Relaxed point defects in Tl4Zr2Si3O12 (R-3c)

Each is one defect in a periodic cell, named by the atoms that it adds and removes. Nearby atoms may have rearranged, and its site needn't be the most stable one. Unless it was free, the lattice is the bulk crystal's, which may come from another functional.

One O vacancy (O47Si12Tl16Zr8, charge +2), loosely relaxed in r2SCAN:
83
Lattice="-9.4988 0 0 -4.7494 -8.2262 0 -4.7494 -2.7421 15.7082" pbc="T T T"
Zr -4.854 -2.668 0.309
O -11.205 -5.595 0.625
O -8.354 -6.913 0.667
O -8.744 -3.86 0.71
Tl -11.127 -2.355 1.592
O -3.82 -4.195 1.663
O -6.497 -2.823 1.716
O -4.101 -1.14 1.664
Si -11.865 -4.819 1.838
Si -8.136 -7.912 1.946
Tl -6.115 -5.52 1.929
Tl -11.293 -8.18 1.979
Si -8.096 -3.092 2.007
O -6.536 -8.272 2.268
O -8.82 -1.63 2.313
O -8.817 -7.137 3.208
O -11.264 -5.192 3.254
O -8.375 -4.1 3.267
Zr -14.397 -8.495 3.762
Tl -4.703 -2.724 3.993
Zr -9.423 -5.532 4.331
O -5.425 -6.654 4.525
O -12.535 -8.517 4.609
O -10.709 -1.606 4.656
O -10.48 -7.021 5.508
O -7.715 -5.674 5.552
O -10.288 -4.023 5.677
Si -6.101 -5.857 5.821
Si -11.462 -8.295 5.861
Tl -12.572 -5.433 5.978
Tl -7.837 -2.956 6.038
Si -10.938 -2.557 5.995
Tl -8.104 -8.271 6.119
O -5.511 -4.352 6.133
O -5.732 -1.359 6.16
O -3.036 -2.72 6.283
O -5.751 -6.846 7.084
O -12.448 -8.073 7.157
O -10.209 -1.706 7.186
Zr -4.773 -2.807 7.55
Tl -9.504 -5.568 7.931
Zr -14.23 -8.249 8.184
O -6.581 -3.01 8.522
O -8.839 -9.34 8.56
O -13.22 -4.226 8.583
O -13.287 -9.693 9.541
O -16.004 -8.343 9.472
O -13.467 -6.706 9.537
Si -8.103 -8.554 9.812
Tl -6.422 -5.631 9.826
Si -12.85 -5.21 9.846
Tl -10.94 -2.76 9.773
Si -7.565 -2.762 9.814
Tl -11.153 -8.112 9.85
O -11.239 -5.397 10.128
O -8.555 -4.036 10.135
O -8.705 -7.061 10.162
O -8.389 -9.553 11.093
O -13.538 -4.439 11.136
O -6.505 -2.555 11.064
Zr -9.498 -5.458 11.473
Tl -14.288 -8.198 11.703
Zr -4.729 -2.752 12.08
O -10.528 -6.926 12.476
O -7.689 -5.588 12.504
O -10.266 -3.832 12.51
O -10.228 -9.4 13.477
Tl -7.769 -8.262 13.519
O -12.546 -2.801 13.487
Tl -7.877 -2.572 13.47
O -5.695 -4.09 13.569
Si -10.857 -7.9 13.748
Tl -12.807 -5.476 13.674
Si -6.689 -5.396 13.8
Si -10.935 -3.012 13.768
O -12.469 -8.115 14.006
O -15.04 -9.758 14.067
O -15.201 -6.679 14.103
O -10.21 -7.111 15.04
O -7.74 -5.169 15.061
O -10.662 -3.983 15.07
Zr -14.128 -8.209 15.286
Tl -9.379 -10.713 15.528

One O vacancy (O47Si12Tl16Zr8, charge +1, atomic moments summing to 0.5 μB), relaxed in r2SCAN:
83
Lattice="-9.4988 0 0 -4.7494 -8.2262 0 -4.7494 -2.7421 15.7082" pbc="T T T"
Zr -4.833 -2.671 0.312
O -8.269 -6.864 0.705
O -11.126 -5.507 0.685
O -8.662 -3.855 0.714
Tl -10.825 -2.146 0.957
O -4.048 -1.112 1.583
O -3.729 -4.051 1.658
Si -11.695 -4.528 1.836
O -6.433 -2.858 1.781
Tl -11.291 -8.084 1.984
Si -8.104 -7.903 1.968
Tl -5.93 -5.516 2
Si -8.032 -3.131 2.052
O -6.532 -8.204 2.391
O -8.761 -1.692 2.424
O -8.885 -7.185 3.215
O -11.197 -5.074 3.265
O -8.301 -4.182 3.275
Zr -14.439 -8.55 3.774
Tl -4.577 -2.572 3.891
Zr -9.429 -5.548 4.325
O -12.539 -8.477 4.626
O -5.439 -6.684 4.572
O -10.723 -1.639 4.719
O -10.491 -7.003 5.545
O -7.734 -5.702 5.583
O -10.268 -4.046 5.736
Si -6.12 -5.878 5.85
Tl -12.618 -5.411 5.751
Si -11.48 -8.276 5.885
Tl -7.809 -2.948 5.904
Si -10.933 -2.587 6.055
Tl -8.114 -8.293 6.166
O -5.543 -4.366 6.153
O -5.749 -1.338 6.193
O -3.033 -2.746 6.333
O -5.776 -6.856 7.123
O -12.467 -8.039 7.18
O -10.199 -1.736 7.24
Zr -4.804 -2.837 7.548
Tl -9.545 -5.562 7.904
Zr -14.239 -8.254 8.207
O -6.627 -3.005 8.511
O -8.856 -9.385 8.586
O -13.253 -4.269 8.569
O -16.035 -8.352 9.479
O -13.32 -9.693 9.562
O -13.504 -6.726 9.587
Si -8.134 -8.563 9.823
Tl -6.463 -5.633 9.751
Si -12.881 -5.223 9.85
Tl -10.979 -2.767 9.796
Si -7.594 -2.764 9.816
Tl -11.181 -8.132 9.866
O -8.76 -7.068 10.108
O -11.269 -5.415 10.134
O -8.588 -4.032 10.147
O -8.413 -9.523 11.127
O -13.549 -4.42 11.122
O -6.526 -2.548 11.054
Zr -9.527 -5.49 11.453
Tl -14.394 -8.235 11.74
Zr -4.751 -2.751 12.094
O -7.653 -5.732 12.327
O -10.517 -6.945 12.5
O -10.261 -3.864 12.545
O -5.765 -4.15 13.412
O -10.272 -9.43 13.509
O -12.557 -2.818 13.486
Tl -7.874 -2.59 13.496
Si -6.727 -5.464 13.647
Tl -12.842 -5.47 13.681
Tl -7.806 -8.299 13.77
Si -10.879 -7.916 13.766
Si -10.95 -3.04 13.794
O -12.5 -8.114 13.967
O -15.053 -9.789 14.131
O -15.216 -6.699 14.069
O -7.882 -5.259 14.828
O -10.269 -7.144 15.082
O -10.727 -4.004 15.103
Zr -14.092 -8.226 15.333
Tl -9.322 -10.626 15.639

One Zr vacancy (O48Si12Tl16Zr7, charge -4), loosely relaxed in r2SCAN:
83
Lattice="-9.4988 0 0 -4.7494 -8.2262 0 -4.7494 -2.7421 15.7082" pbc="T T T"
Tl -14.012 -8.065 0.382
O -11.337 -5.519 0.442
Zr -4.735 -2.734 0.368
O -8.781 -6.946 0.645
O -8.663 -4.027 0.658
O -6.347 -3.035 1.621
O -3.639 -4 1.681
O -4.097 -1.178 1.68
O -6.638 -8.027 1.764
Si -12.142 -5.286 1.826
Si -8.239 -7.892 1.854
Si -7.948 -3.203 1.876
O -8.52 -1.704 2
Tl -10.943 -2.26 2.076
O -13.069 -6.545 2.233
Tl -5.991 -5.743 2.437
Tl -11.408 -8.416 2.532
O -10.996 -5.147 3.015
O -8.685 -7.111 3.25
O -8.294 -4.078 3.238
Tl -4.429 -2.69 3.902
Zr -9.432 -5.451 4.253
O -11.376 -1.884 4.463
O -12.276 -8.388 4.779
O -5.768 -6.489 4.753
Tl -12.937 -5.842 4.911
Tl -7.819 -2.644 5.534
O -10.205 -3.962 5.642
Tl -7.825 -8.25 5.702
O -10.366 -6.848 5.686
O -7.881 -5.459 5.857
Si -11.025 -2.564 5.871
Si -11.316 -8.151 6.042
Si -6.26 -5.692 6.05
O -5.543 -4.25 6.292
O -5.632 -1.211 6.414
O -12.438 -2.844 6.631
O -10.156 -1.505 6.865
O -12.381 -7.86 7.29
O -5.854 -6.692 7.318
Zr -4.772 -2.797 7.585
Tl -9.614 -5.535 7.69
Zr -14.226 -8.193 8.136
O -6.619 -3.003 8.551
O -8.817 -9.36 8.655
O -13.362 -4.242 8.77
Tl -10.986 -2.875 9.247
O -13.318 -9.69 9.472
O -15.963 -8.437 9.509
O -13.509 -6.747 9.637
Tl -11.122 -8.11 9.816
Tl -6.46 -5.619 9.826
Si -7.587 -2.746 9.827
Si -8.066 -8.603 9.877
Si -12.931 -5.239 9.977
O -8.584 -4.012 10.144
O -8.674 -7.108 10.2
O -11.313 -5.383 10.209
O -8.333 -9.61 11.147
O -6.558 -2.523 11.096
O -13.599 -4.536 11.296
Zr -9.531 -5.441 11.43
Tl -14.262 -8.373 11.708
Zr -4.76 -2.762 12.187
O -10.587 -6.9 12.45
O -7.719 -5.626 12.425
O -10.211 -3.818 12.438
O -10.278 -9.389 13.39
O -12.505 -2.862 13.426
O -5.734 -4.145 13.478
Tl -7.855 -8.329 13.693
Si -10.887 -7.893 13.721
Si -6.705 -5.453 13.705
Si -10.898 -3.053 13.715
O -15.041 -9.771 13.92
O -15.186 -6.725 13.905
O -12.496 -8.118 13.97
Tl -12.824 -5.423 13.969
Tl -7.791 -2.614 14.017
O -10.169 -7.15 14.983
O -7.711 -5.284 14.974
O -10.541 -4.011 14.99
Zr -14.274 -8.207 15.26

One Zr vacancy (O48Si12Tl16Zr7, charge -3, atomic moments summing to 0.8 μB), loosely relaxed in r2SCAN:
83
Lattice="-9.4988 0 0 -4.7494 -8.2262 0 -4.7494 -2.7421 15.7082" pbc="T T T"
Tl -14.06 -7.953 0.27
O -11.343 -5.509 0.432
Zr -4.739 -2.724 0.369
O -8.763 -6.991 0.636
O -8.712 -4.063 0.687
O -6.405 -3.011 1.606
O -3.556 -3.911 1.731
O -6.674 -8.144 1.822
Si -12.109 -5.243 1.828
O -4.16 -1.205 1.752
Si -8.286 -7.925 1.874
Si -7.989 -3.25 1.889
O -8.673 -1.764 2.02
O -13.059 -6.482 2.243
Tl -10.951 -2.154 2.221
Tl -11.524 -8.427 2.424
Tl -5.998 -5.769 2.39
O -10.954 -5.089 2.998
O -8.728 -7.128 3.252
O -8.255 -4.093 3.275
Tl -4.578 -2.715 3.94
Zr -9.426 -5.455 4.271
O -11.402 -1.893 4.422
O -12.182 -8.425 4.688
O -5.751 -6.436 4.704
Tl -12.91 -5.825 4.915
O -10.209 -3.957 5.617
Tl -7.83 -2.661 5.645
O -10.352 -6.847 5.7
Tl -7.853 -8.247 5.753
O -7.876 -5.467 5.849
Si -11.035 -2.569 5.847
Si -11.291 -8.169 6.002
Si -6.25 -5.685 6.029
O -5.539 -4.244 6.294
O -5.602 -1.216 6.404
O -12.455 -2.842 6.586
O -10.179 -1.493 6.821
O -12.406 -7.9 7.209
O -5.846 -6.703 7.281
Zr -4.759 -2.802 7.603
Tl -9.599 -5.542 7.722
Zr -14.223 -8.194 8.113
O -8.799 -9.351 8.647
O -6.61 -3.009 8.555
O -13.34 -4.232 8.776
Tl -10.961 -2.88 9.249
O -13.308 -9.69 9.46
O -15.946 -8.438 9.505
O -13.494 -6.746 9.604
Tl -11.104 -8.105 9.778
Tl -6.454 -5.625 9.837
Si -7.578 -2.744 9.831
Si -8.048 -8.609 9.88
Si -12.916 -5.243 9.975
O -8.654 -7.118 10.229
O -11.3 -5.39 10.213
O -8.57 -4.01 10.165
O -8.311 -9.636 11.137
O -6.543 -2.511 11.096
O -13.594 -4.554 11.301
Zr -9.526 -5.443 11.45
Tl -14.233 -8.357 11.676
Zr -4.747 -2.771 12.182
O -10.241 -3.824 12.438
O -10.574 -6.908 12.47
O -7.73 -5.59 12.487
O -10.25 -9.395 13.415
O -5.716 -4.128 13.509
O -12.52 -2.868 13.467
Tl -7.819 -8.302 13.596
Si -10.863 -7.9 13.744
Si -10.908 -3.058 13.722
Si -6.692 -5.43 13.754
O -15.054 -9.775 13.918
O -15.18 -6.711 13.931
Tl -12.824 -5.45 13.945
Tl -7.819 -2.609 13.87
O -12.468 -8.129 14.012
O -10.127 -7.154 15.005
O -7.67 -5.235 15.046
O -10.521 -4.016 14.994
Zr -14.279 -8.239 15.254

One Si vacancy (O48Si11Tl16Zr8, charge -4), loosely relaxed in r2SCAN:
83
Lattice="-9.4988 0 0 -4.7494 -8.2262 0 -4.7494 -2.7421 15.7082" pbc="T T T"
Tl -13.983 -8.123 0.145
Zr -4.792 -2.655 0.349
O -8.423 -6.903 0.482
O -11.278 -5.804 0.591
O -8.845 -3.82 0.683
O -3.745 -4.254 1.483
O -6.523 -2.747 1.483
O -4.07 -1.095 1.57
Si -8.136 -7.852 1.783
Si -12.263 -5.526 1.875
Si -8.091 -2.952 1.888
O -6.525 -8.095 1.974
Tl -6.195 -5.397 2.003
Tl -11.236 -2.569 2.002
O -8.782 -1.492 2.147
O -13.228 -6.796 2.24
O -8.691 -6.965 3.032
O -11.235 -5.204 3.106
O -8.233 -3.871 3.209
Zr -14.387 -8.19 3.547
Tl -10.754 -8.689 3.732
Zr -9.418 -5.352 4.174
Tl -4.391 -3.325 4.253
O -5.615 -6.517 4.549
O -10.818 -1.407 4.548
O -12.908 -8.348 4.685
O -10.171 -6.686 5.413
O -10.157 -3.816 5.468
O -7.763 -5.458 5.623
Si -10.91 -2.421 5.839
Tl -12.476 -6.125 5.897
Si -6.199 -5.799 5.9
Tl -7.728 -2.295 6.031
Tl -8.267 -8.232 6.078
O -5.334 -1.694 6.086
O -5.445 -4.412 6.28
O -2.927 -2.802 6.273
O -10.249 -1.643 7.127
O -5.934 -6.83 7.16
O -12.648 -8.064 7.384
Tl -9.548 -5.316 7.488
Zr -4.701 -2.852 7.535
Zr -14.336 -8.24 8.2
O -8.725 -9.375 8.607
O -13.139 -4.33 8.616
O -6.535 -2.918 8.601
Tl -11.147 -8.086 9.302
O -13.313 -9.695 9.617
Tl -10.956 -2.83 9.589
O -16.012 -8.368 9.699
O -13.552 -6.719 9.705
Tl -6.484 -5.629 9.65
Si -8.123 -8.569 9.899
Si -12.882 -5.241 9.926
Si -7.558 -2.739 9.869
O -8.53 -4.039 10.131
O -8.733 -7.065 10.154
O -11.28 -5.439 10.214
O -6.554 -2.532 11.149
O -8.467 -9.539 11.168
O -13.574 -4.414 11.169
Zr -9.528 -5.501 11.393
Tl -14.192 -8.27 11.704
Zr -4.776 -2.751 12.163
O -7.716 -5.664 12.45
O -10.223 -3.768 12.353
O -10.569 -6.901 12.476
O -12.499 -2.829 13.4
O -10.312 -9.385 13.463
O -5.72 -4.172 13.48
Si -10.887 -3.022 13.649
Tl -7.877 -8.317 13.734
Si -10.916 -7.879 13.741
Si -6.722 -5.45 13.735
Tl -7.846 -2.591 13.733
O -15.047 -9.744 13.949
Tl -12.822 -5.433 13.896
O -12.532 -8.059 13.99
O -15.237 -6.74 14.015
O -10.526 -4.014 14.895
O -10.246 -7.11 15.016
O -7.717 -5.226 15.006
Zr -14.288 -8.203 15.307

One Si vacancy (O48Si11Tl16Zr8, charge -3, atomic moments summing to 0.8 μB), loosely relaxed in r2SCAN:
83
Lattice="-9.4988 0 0 -4.7494 -8.2262 0 -4.7494 -2.7421 15.7082" pbc="T T T"
Tl -13.949 -8.111 0.137
Zr -4.789 -2.65 0.333
O -8.398 -6.917 0.479
O -11.26 -5.824 0.626
O -8.823 -3.842 0.712
O -3.745 -4.279 1.492
O -6.508 -2.737 1.489
O -4.063 -1.097 1.581
Si -8.123 -7.855 1.791
Si -12.248 -5.532 1.907
Tl -6.19 -5.404 1.922
Si -8.073 -2.954 1.906
Tl -11.218 -2.582 1.92
O -6.513 -8.108 1.997
O -8.775 -1.495 2.157
O -13.184 -6.818 2.31
O -8.682 -6.96 3.037
O -11.221 -5.173 3.132
O -8.176 -3.863 3.238
Tl -10.817 -8.615 3.511
Zr -14.425 -8.199 3.543
Zr -9.391 -5.325 4.184
Tl -4.421 -3.322 4.199
O -5.605 -6.521 4.543
O -10.873 -1.394 4.536
O -12.954 -8.476 4.74
O -10.17 -6.662 5.408
O -10.086 -3.76 5.477
O -7.751 -5.471 5.66
Si -10.908 -2.402 5.832
Tl -12.462 -6.17 5.922
Si -6.182 -5.809 5.904
Tl -8.332 -8.216 6.029
O -5.448 -1.703 6.021
Tl -7.67 -1.977 6.156
O -5.416 -4.423 6.276
O -2.926 -2.791 6.288
O -10.192 -1.633 7.099
O -5.904 -6.85 7.152
O -12.594 -8.166 7.418
Tl -9.553 -5.286 7.513
Zr -4.691 -2.889 7.526
Zr -14.337 -8.233 8.234
O -6.582 -2.913 8.539
O -8.781 -9.379 8.575
O -13.189 -4.305 8.643
Tl -11.172 -8.113 9.49
O -13.348 -9.716 9.64
O -16.035 -8.383 9.638
Tl -10.948 -2.827 9.643
O -13.544 -6.72 9.664
Tl -6.497 -5.632 9.692
Si -7.572 -2.753 9.846
Si -8.146 -8.581 9.862
Si -12.887 -5.243 9.934
O -8.742 -7.073 10.135
O -8.533 -4.059 10.114
O -11.282 -5.439 10.193
O -8.467 -9.555 11.135
O -6.533 -2.571 11.101
O -13.571 -4.448 11.194
Zr -9.526 -5.503 11.395
Tl -14.243 -8.24 11.751
Zr -4.772 -2.756 12.155
O -10.222 -3.766 12.341
O -7.709 -5.673 12.444
O -10.576 -6.894 12.469
O -10.317 -9.383 13.441
O -12.495 -2.825 13.393
O -5.719 -4.17 13.483
Si -10.883 -3.018 13.641
Si -10.924 -7.879 13.73
Si -6.718 -5.451 13.734
Tl -7.844 -2.589 13.713
Tl -7.883 -8.318 13.754
O -15.042 -9.74 13.945
Tl -12.822 -5.427 13.93
O -12.541 -8.06 13.976
O -15.237 -6.741 14.036
O -10.517 -4.009 14.887
O -10.254 -7.107 15.007
O -7.722 -5.224 14.999
Zr -14.281 -8.214 15.325

One Tl vacancy (O48Si12Tl15Zr8, charge -1), loosely relaxed in r2SCAN:
83
Lattice="-9.4988 0 0 -4.7494 -8.2262 0 -4.7494 -2.7421 15.7082" pbc="T T T"
Zr -4.752 -2.728 0.323
O -8.463 -6.95 0.703
O -11.277 -5.691 0.703
O -8.775 -3.88 0.727
O -3.774 -4.18 1.65
Tl -6.13 -5.576 1.72
O -6.473 -2.87 1.654
O -3.991 -1.197 1.671
Tl -11.097 -2.541 1.764
Tl -11.249 -8.357 1.855
Si -8.118 -7.931 1.981
Si -12.292 -5.462 1.98
Si -8.07 -3.089 1.991
O -6.517 -8.131 2.274
O -13.275 -6.736 2.305
O -8.693 -1.603 2.304
O -11.261 -5.216 3.238
O -8.82 -7.162 3.252
O -8.354 -4.089 3.263
Zr -14.266 -8.228 3.532
Tl -4.754 -2.741 3.879
Zr -9.483 -5.495 4.258
O -12.478 -8.432 4.618
O -5.491 -6.593 4.611
O -10.591 -1.448 4.595
O -10.467 -6.932 5.594
O -7.772 -5.596 5.615
O -10.269 -3.921 5.598
Tl -12.6 -5.35 5.769
Si -11.457 -8.219 5.886
Tl -8.073 -8.238 5.926
Si -6.158 -5.804 5.884
Tl -7.839 -2.859 5.852
Si -10.9 -2.423 5.877
O -5.536 -4.304 6.171
O -3.007 -2.645 6.19
O -5.719 -1.277 6.197
O -12.459 -7.992 7.174
O -5.822 -6.771 7.174
O -10.206 -1.636 7.151
Zr -4.753 -2.765 7.516
Tl -9.5 -5.488 7.852
Zr -14.248 -8.21 8.184
O -13.181 -4.204 8.529
O -6.54 -2.982 8.529
O -8.794 -9.339 8.551
O -13.281 -9.696 9.505
O -15.993 -8.332 9.511
O -13.465 -6.671 9.529
Si -8.101 -8.553 9.825
Si -12.843 -5.171 9.819
Si -7.544 -2.756 9.815
Tl -10.927 -2.739 9.778
Tl -11.16 -8.113 9.85
Tl -6.404 -5.625 9.936
O -8.731 -7.055 10.104
O -11.23 -5.379 10.086
O -8.534 -4.043 10.108
O -8.41 -9.529 11.105
O -13.511 -4.384 11.093
O -6.522 -2.542 11.083
Zr -9.517 -5.481 11.442
Tl -14.25 -8.235 11.826
Zr -4.734 -2.747 12.17
O -10.647 -6.885 12.44
O -10.18 -3.815 12.449
O -7.741 -5.759 12.467
O -10.306 -9.371 13.397
O -5.725 -4.238 13.398
O -12.483 -2.844 13.43
Si -10.93 -7.887 13.711
Si -6.708 -5.512 13.723
Si -10.881 -3.043 13.72
Tl -7.751 -2.616 13.848
Tl -7.904 -8.435 13.947
O -15.01 -9.777 14.031
O -12.528 -8.104 14.049
Tl -12.874 -5.398 13.978
O -15.228 -6.796 14.052
O -10.227 -7.095 14.975
O -7.725 -5.286 15
O -10.537 -4.025 14.997
Zr -14.25 -8.246 15.38

One interstitial O atom (O49Si12Tl16Zr8, charge -2), loosely relaxed in r2SCAN:
85
Lattice="-9.4988 0 0 -4.7494 -8.2262 0 -4.7494 -2.7421 15.7082" pbc="T T T"
Zr -4.751 -2.721 0.337
O -8.415 -6.912 0.693
O -11.276 -5.743 0.69
O -8.819 -3.845 0.71
O -3.769 -4.206 1.628
O -6.499 -2.852 1.636
O -3.972 -1.17 1.647
Tl -6.143 -5.489 1.884
Tl -11.165 -2.59 1.942
Si -8.099 -7.905 1.964
Si -12.286 -5.487 1.961
Si -8.098 -3.071 1.97
Tl -11.174 -8.389 2.051
O -6.498 -8.115 2.282
O -13.275 -6.762 2.3
O -8.719 -1.582 2.301
O -8.802 -7.131 3.231
O -11.256 -5.241 3.22
O -8.383 -4.073 3.241
Zr -14.266 -8.22 3.593
Tl -4.748 -2.746 4.197
Zr -9.487 -5.484 4.27
O -5.47 -6.575 4.641
O -10.599 -1.432 4.632
O -12.483 -8.442 4.652
O -10.466 -6.939 5.575
O -7.762 -5.589 5.599
O -10.278 -3.914 5.578
Si -11.446 -8.217 5.918
Si -6.16 -5.792 5.918
Tl -12.606 -5.311 5.914
Si -10.902 -2.427 5.912
Tl -8.099 -8.264 5.977
Tl -7.797 -2.871 5.955
O -5.54 -4.308 6.261
O -2.994 -2.645 6.277
O -5.72 -1.268 6.269
O -12.448 -7.964 7.2
O -5.844 -6.782 7.195
O -10.179 -1.659 7.179
Tl -9.492 -5.487 7.869
Zr -4.744 -2.757 7.869
Zr -14.246 -8.213 8.19
O -13.038 -4.462 8.446
O -8.639 -9.071 8.451
O -6.822 -2.967 8.453
O -13.416 -9.662 9.565
O -15.898 -8.227 9.561
O -13.418 -6.806 9.587
Tl -11.039 -2.746 9.75
Si -8.012 -8.405 9.815
Tl -11.095 -8.2 9.81
Si -12.759 -5.32 9.818
O -4.738 -2.754 9.815
Si -7.709 -2.747 9.818
Tl -6.351 -5.521 9.881
O -8.668 -6.921 10.073
O -11.144 -5.494 10.054
O -8.671 -4.052 10.079
O -8.268 -9.284 11.181
O -13.363 -4.643 11.189
O -6.815 -2.536 11.181
Zr -9.51 -5.48 11.445
Tl -14.253 -8.229 11.764
Zr -4.736 -2.752 11.757
O -10.621 -6.914 12.439
O -10.205 -3.815 12.445
O -7.719 -5.723 12.458
O -10.287 -9.39 13.371
O -5.711 -4.21 13.361
O -12.5 -2.836 13.375
Tl -7.792 -2.6 13.645
Tl -7.86 -8.388 13.683
Si -10.907 -7.906 13.72
Si -6.695 -5.479 13.727
Tl -12.846 -5.45 13.716
Si -10.906 -3.044 13.72
O -15.027 -9.783 14.042
O -12.506 -8.116 14.059
O -15.217 -6.762 14.064
O -10.197 -7.117 14.986
O -7.712 -5.242 15.003
O -10.575 -4.035 14.997
Zr -14.251 -8.237 15.37
Tl -4.746 -2.739 15.434

One interstitial Zr atom (O48Si12Tl16Zr9, charge +4), loosely relaxed in r2SCAN:
85
Lattice="-9.4988 0 0 -4.7494 -8.2262 0 -4.7494 -2.7421 15.7082" pbc="T T T"
Tl -0.111 -0.05 0.019
Zr -4.758 -2.702 0.306
O -8.456 -7.062 0.586
O -11.315 -5.726 0.678
O -8.806 -3.886 0.711
O -3.846 -4.209 1.632
O -6.49 -2.864 1.633
Tl -6.225 -5.548 1.69
O -4.046 -1.24 1.773
Tl -11.199 -8.337 1.864
Si -8.135 -7.965 1.917
Si -12.365 -5.498 1.923
Si -8.097 -3.074 1.947
Tl -11.186 -2.654 2.035
O -13.344 -6.784 2.23
O -8.724 -1.579 2.23
O -6.543 -8.165 2.276
O -8.857 -7.081 3.114
O -11.348 -5.278 3.204
O -8.393 -4.035 3.247
Zr -14.234 -8.274 3.516
Tl -4.89 -2.847 3.713
Zr -9.55 -5.465 4.165
O -5.497 -6.627 4.539
O -12.485 -8.432 4.623
O -10.531 -1.454 4.628
Tl -8.141 -8.304 5.238
O -7.841 -5.691 5.504
Tl -12.639 -5.268 5.473
O -10.525 -6.866 5.576
O -10.274 -3.945 5.579
Tl -7.79 -2.877 5.607
Si -6.266 -5.939 5.748
Si -11.524 -8.122 5.909
Si -10.848 -2.447 5.878
O -2.959 -2.588 6.253
O -5.78 -1.165 6.333
O -5.631 -4.511 6.371
O -12.546 -7.888 7.17
O -5.979 -6.837 7.155
O -10.136 -1.725 7.166
Zr -4.568 -2.33 7.431
Tl -9.484 -5.549 7.763
Zr -14.172 -8.47 8.224
Zr -5.551 -5.206 8.328
O -13.274 -4.117 8.498
O -8.704 -9.129 8.584
O -6.417 -3.309 8.567
O -13.621 -6.399 9.336
O -13.124 -9.832 9.37
O -15.875 -8.231 9.532
Si -12.745 -5.05 9.824
Si -7.432 -2.869 9.832
Si -7.965 -8.426 9.898
Tl -11.098 -8.082 9.909
O -11.179 -5.358 9.999
Tl -10.844 -2.689 10.038
O -8.38 -4.127 10.249
O -8.63 -6.976 10.253
Tl -6.381 -5.69 11.044
O -6.394 -2.484 11.019
O -8.286 -9.481 11.11
O -13.407 -4.288 11.081
Zr -9.578 -5.478 11.511
Tl -14.036 -8.317 11.955
Zr -4.655 -2.635 12.157
O -10.737 -6.901 12.39
O -10.275 -3.791 12.417
O -7.881 -5.712 12.756
O -5.737 -4.257 13.337
O -10.298 -9.353 13.378
O -12.513 -2.812 13.492
Si -10.943 -7.874 13.703
Si -10.898 -3.002 13.723
Tl -7.818 -2.62 13.742
O -15.011 -9.725 13.942
Si -6.698 -5.467 13.926
Tl -7.877 -8.361 13.993
Tl -12.827 -5.431 14.003
O -12.533 -8.108 14.062
O -15.235 -6.787 14.076
O -10.218 -7.042 14.922
O -10.488 -3.972 14.983
O -7.583 -5.14 15.241
Zr -14.262 -8.266 15.408

One interstitial Zr atom (O48Si12Tl16Zr9, charge +3, atomic moments summing to 0.6 μB), loosely relaxed in r2SCAN:
85
Lattice="-9.4988 0 0 -4.7494 -8.2262 0 -4.7494 -2.7421 15.7082" pbc="T T T"
Zr -4.768 -2.686 0.312
O -8.461 -7.056 0.573
O -11.328 -5.719 0.689
O -8.781 -3.902 0.738
O -3.854 -4.197 1.633
Tl -6.238 -5.542 1.679
O -6.489 -2.855 1.659
O -4.063 -1.228 1.789
Tl -11.209 -8.326 1.869
Si -8.151 -7.95 1.91
Si -12.375 -5.487 1.933
Si -8.096 -3.065 1.967
Tl -11.184 -2.643 1.987
O -13.354 -6.773 2.234
O -8.734 -1.569 2.212
O -6.561 -8.157 2.279
O -8.875 -7.051 3.094
O -11.377 -5.254 3.224
O -8.401 -4.008 3.276
Zr -14.249 -8.272 3.504
Tl -4.881 -2.888 3.729
Zr -9.567 -5.454 4.177
O -5.491 -6.612 4.518
O -12.49 -8.448 4.593
O -10.543 -1.465 4.615
Tl -8.151 -8.316 5.207
O -10.525 -6.885 5.546
O -7.848 -5.714 5.482
Tl -12.634 -5.289 5.572
O -10.297 -3.955 5.583
Si -6.267 -5.933 5.733
Tl -7.813 -2.892 5.674
Si -11.519 -8.144 5.873
Si -10.869 -2.455 5.869
O -2.978 -2.589 6.247
O -5.672 -4.491 6.338
O -5.774 -1.187 6.279
O -12.536 -7.918 7.137
O -5.965 -6.854 7.117
O -10.148 -1.733 7.151
Zr -4.603 -2.345 7.439
Tl -9.396 -5.638 7.846
Zr -14.156 -8.49 8.199
Zr -5.545 -5.235 8.322
O -13.272 -4.071 8.542
O -6.384 -3.268 8.524
O -8.762 -9.106 8.566
O -13.088 -9.844 9.315
O -13.574 -6.401 9.312
O -15.899 -8.268 9.473
Si -12.724 -5.038 9.821
Si -7.408 -2.899 9.795
Si -7.985 -8.455 9.879
Tl -11.124 -8.07 10.03
O -11.153 -5.334 9.985
Tl -10.811 -2.693 10.054
O -8.413 -4.108 10.214
O -8.627 -7.007 10.287
O -6.384 -2.52 11.001
O -8.29 -9.527 11.08
Tl -6.199 -6.041 11.095
O -13.393 -4.33 11.112
Zr -9.5 -5.436 11.523
Tl -13.976 -8.457 11.923
Zr -4.675 -2.672 12.15
O -10.715 -6.856 12.41
O -10.281 -3.768 12.434
O -7.904 -5.61 12.796
O -10.3 -9.33 13.355
O -5.719 -4.189 13.416
O -12.529 -2.798 13.505
Si -10.936 -7.85 13.703
Si -10.915 -2.991 13.739
Tl -7.83 -2.59 13.718
Tl -7.854 -8.314 13.861
Si -6.708 -5.402 13.95
O -15.038 -9.71 13.967
Tl -12.844 -5.436 13.958
O -12.528 -8.082 14.068
O -15.262 -6.715 14.202
O -10.206 -7.047 14.94
O -10.519 -3.961 15.002
O -7.616 -5.068 15.258
Zr -14.281 -8.239 15.41
Tl -9.598 -10.947 15.694
